Relaxed structures: Ca4AgPd3Zn2

In Ca4AgPd3Zn2, every Ag atom was replaced by Ni or Pt. Each began in the structure of Ca4AgPd3Zn2, and the atoms and the lattice relaxed within its symmetry.

Ca4AgPd3Zn2 (C2), relaxed in SG4 (VASP):
{"group": "C2", "cell": {"a": 9.815, "b": 5.646, "c": 8.599, "beta": 115.95}, "sites": [["Ag", "2a", 0, 0.7391, 0], ["Ca", "4c", 0.1951, 0.5017, 0.8418], ["Ca", "4c", 0.2014, 0.4946, 0.356], ["Pd", "2a", 0, 0.2488, 0], ["Pd", "2b", 0, 0.26, 0.5], ["Pd", "2b", 0, 0.7468, 0.5], ["Zn", "4c", 0.0016, 0.0063, 0.7464]]}

Ca4AgPd3Zn2 (C2), relaxed in r2SCAN+rVV10 (our DFT code):
{"group": "C2", "cell": {"a": 9.786, "b": 5.682, "c": 8.592, "beta": 116.01}, "sites": [["Ag", "2a", 0, 0.7389, 0], ["Ca", "4c", 0.195, 0.5019, 0.8417], ["Ca", "4c", 0.2013, 0.4945, 0.3561], ["Pd", "2a", 0, 0.2484, 0], ["Pd", "2b", 0, 0.2593, 0.5], ["Pd", "2b", 0, 0.7474, 0.5], ["Zn", "4c", 0.0018, 0.0066, 0.7464]]}

Ca4AgPd3Zn2 (C2), relaxed in AM05 (SIESTA):
{"group": "C2", "cell": {"a": 9.761, "b": 5.631, "c": 8.61, "beta": 116.14}, "sites": [["Ag", "2a", 0, 0.7367, 0], ["Ca", "4c", 0.1957, 0.5022, 0.842], ["Ca", "4c", 0.2022, 0.4953, 0.3565], ["Pd", "2a", 0, 0.2498, 0], ["Pd", "2b", 0, 0.2615, 0.5], ["Pd", "2b", 0, 0.745, 0.5], ["Zn", "4c", 0.0017, 0.006, 0.7462]]}

Ca4NiPd3Zn2 (C2), relaxed in PBEsol (our DFT code):
{"group": "C2", "cell": {"a": 9.593, "b": 5.571, "c": 8.373, "beta": 115.83}, "sites": [["Ca", "4c", 0.1972, 0.5011, 0.3478], ["Ca", "4c", 0.2007, 0.4993, 0.8509], ["Ni", "2a", 0, 0.749, 0], ["Pd", "2a", 0, 0.2742, 0], ["Pd", "2b", 0, 0.2494, 0.5], ["Pd", "2b", 0, 0.7423, 0.5], ["Zn", "4c", 0.001, 0.9921, 0.7579]]}

Ca4NiPd3Zn2 (C2), relaxed in r2SCAN+rVV10 (our DFT code):
{"group": "C2", "cell": {"a": 9.614, "b": 5.612, "c": 8.38, "beta": 115.78}, "sites": [["Ca", "4c", 0.1972, 0.5009, 0.3478], ["Ca", "4c", 0.2005, 0.4994, 0.8509], ["Ni", "2a", 0, 0.7514, 0], ["Pd", "2a", 0, 0.2745, 0], ["Pd", "2b", 0, 0.2482, 0.5], ["Pd", "2b", 0, 0.7423, 0.5], ["Zn", "4c", 0.0008, 0.9915, 0.7581]]}

Ca4NiPd3Zn2 (C2), relaxed in HSE06 (our DFT code):
{"group": "C2", "cell": {"a": 9.721, "b": 5.724, "c": 8.457, "beta": 115.74}, "sites": [["Ca", "4c", 0.1969, 0.5012, 0.3472], ["Ca", "4c", 0.2, 0.4996, 0.8512], ["Ni", "2a", 0, 0.7523, 0], ["Pd", "2a", 0, 0.2705, 0], ["Pd", "2b", 0, 0.2489, 0.5], ["Pd", "2b", 0, 0.7427, 0.5], ["Zn", "4c", 0.0004, 0.992, 0.7571]]}

Ca4Pd3PtZn2 (C2), relaxed in PBEsol (our DFT code):
{"group": "C2", "cell": {"a": 9.601, "b": 5.664, "c": 8.431, "beta": 116.02}, "sites": [["Ca", "4c", 0.1979, 0.5024, 0.3476], ["Ca", "4c", 0.1987, 0.4996, 0.8507], ["Pd", "2a", 0, 0.2585, 0], ["Pd", "2b", 0, 0.255, 0.5], ["Pd", "2b", 0, 0.7432, 0.5], ["Pt", "2a", 0, 0.7425, 0], ["Zn", "4c", 0.0008, 0.9984, 0.25]]}

Ca4Pd3PtZn2 (C2), relaxed in SG4 (VASP):
{"group": "C2", "cell": {"a": 9.643, "b": 5.663, "c": 8.454, "beta": 115.96}, "sites": [["Ca", "4c", 0.198, 0.5025, 0.3475], ["Ca", "4c", 0.1989, 0.4996, 0.8509], ["Pd", "2a", 0, 0.2587, 0], ["Pd", "2b", 0, 0.2549, 0.5], ["Pd", "2b", 0, 0.7432, 0.5], ["Pt", "2a", 0, 0.7425, 0], ["Zn", "4c", 0.0009, 0.9983, 0.2499]]}

Ca4Pd3PtZn2 (C2), relaxed in r2SCAN+rVV10 (our DFT code):
{"group": "C2", "cell": {"a": 9.615, "b": 5.706, "c": 8.435, "beta": 115.98}, "sites": [["Ca", "4c", 0.1979, 0.5025, 0.3475], ["Ca", "4c", 0.1986, 0.4996, 0.8507], ["Pd", "2a", 0, 0.2583, 0], ["Pd", "2b", 0, 0.2542, 0.5], ["Pd", "2b", 0, 0.7436, 0.5], ["Pt", "2a", 0, 0.7433, 0], ["Zn", "4c", 0.001, 0.9982, 0.2499]]}

Ca4Pd3PtZn2 (C2), relaxed in HSE06 (our DFT code):
{"group": "C2", "cell": {"a": 9.733, "b": 5.792, "c": 8.516, "beta": 115.89}, "sites": [["Ca", "4c", 0.1974, 0.5029, 0.347], ["Ca", "4c", 0.1986, 0.4995, 0.851], ["Pd", "2a", 0, 0.2596, 0], ["Pd", "2b", 0, 0.2529, 0.5], ["Pd", "2b", 0, 0.7438, 0.5], ["Pt", "2a", 0, 0.7441, 0], ["Zn", "4c", 0.0009, 0.9974, 0.2493]]}

Ca4Pd3PtZn2 (C2), relaxed in AM05 (SIESTA):
{"group": "C2", "cell": {"a": 9.603, "b": 5.644, "c": 8.477, "beta": 116.18}, "sites": [["Ca", "4c", 0.1985, 0.5022, 0.3482], ["Ca", "4c", 0.1992, 0.4998, 0.8507], ["Pd", "2a", 0, 0.2598, 0], ["Pd", "2b", 0, 0.2561, 0.5], ["Pd", "2b", 0, 0.7424, 0.5], ["Pt", "2a", 0, 0.7407, 0], ["Zn", "4c", 0.0007, 0.9986, 0.2498]]}
